Relaxed point defects in HfTaN (P4/nmm)

Each is one defect in a periodic cell, named by the atoms that it adds and removes. Nearby atoms may have rearranged, and its site needn't be the most stable one. Unless it was free, the lattice is the bulk crystal's, which may come from another functional.

One interstitial He atom (HeHf16N16Ta16), relaxed in r2SCAN with the lattice free:
49
Lattice="-6.6681 -6.6492 0 -6.6681 6.6492 0 0 6.6492 -7.6958" pbc="T T T"
He -5.83 2.491 -7.467
N -7.699 2.491 -6.672
N -3.961 2.491 -6.672
N -10.832 5.815 -6.677
N -7.496 5.817 -6.677
N -4.164 5.817 -6.677
N -0.827 5.815 -6.677
N -7.491 9.141 -6.68
N -4.169 9.141 -6.68
Hf -5.83 0.672 -6.512
Hf -9.206 4.152 -6.54
Hf -2.454 4.152 -6.54
Hf -5.83 4.31 -6.512
Hf -9.122 7.48 -6.54
Hf -5.83 7.522 -6.53
Hf -2.538 7.48 -6.54
Hf -5.83 10.759 -6.53
Ta -7.482 2.491 -4.571
Ta -4.178 2.491 -4.571
Ta -7.493 -0.845 -4.504
Ta -10.836 2.491 -4.497
Ta -10.835 5.804 -4.504
Ta -7.493 5.828 -4.504
Ta -4.167 5.828 -4.504
Ta -7.492 9.141 -4.497
Ta -5.83 -2.511 -3.151
Ta -9.151 0.834 -3.207
Ta -5.83 0.828 -3.21
Ta -2.508 0.834 -3.207
Ta -9.151 4.149 -3.207
Ta -2.508 4.149 -3.207
Ta -5.83 4.155 -3.21
Ta -5.83 7.494 -3.151
Hf -7.629 -4.158 -1.194
Hf -10.833 -0.854 -1.178
Hf -7.495 -0.812 -1.178
Hf -4.165 -0.812 -1.178
Hf -10.698 2.491 -1.194
Hf -7.459 2.491 -1.189
Hf -4.201 2.491 -1.189
Hf -7.495 5.795 -1.178
N -9.175 -2.489 -1.037
N -5.83 -2.417 -1.023
N -12.498 0.75 -1.023
N -9.153 0.823 -1.037
N -5.83 0.824 -1.035
N -2.507 0.823 -1.037
N -9.153 4.16 -1.037
N -5.83 4.159 -1.035
